Relaxed structures from a DFT study of gaseous CdI2; name: cadmium diiodide

They can include metastable forms and fragments. An ion may have rearranged or come apart. Learned potentials proposed many of the starting structures.

The neutral form of CdI2 (1 Cd and 2 I atoms, singlet), relaxed in ωB97X-D3(BJ):
3
pbc="F F F"
Cd -0.001 0 0.004
I -1.407 -2.078 -0.492
I 1.408 2.078 0.488

The cation of CdI2 (1 Cd and 2 I atoms, charge +1, doublet), relaxed in ωB97X-D3(BJ):
3
pbc="F F F"
Cd 0.036 0.056 0.014
I -1.45 -2.154 -0.532
I 1.414 2.098 0.518

The anion of CdI2 (1 Cd and 2 I atoms, charge -1, doublet), relaxed in ωB97X-D3(BJ):
3
pbc="F F F"
Cd 0.069 0.189 -0.917
I -1.344 -2.037 -0.04
I 1.275 1.848 0.957
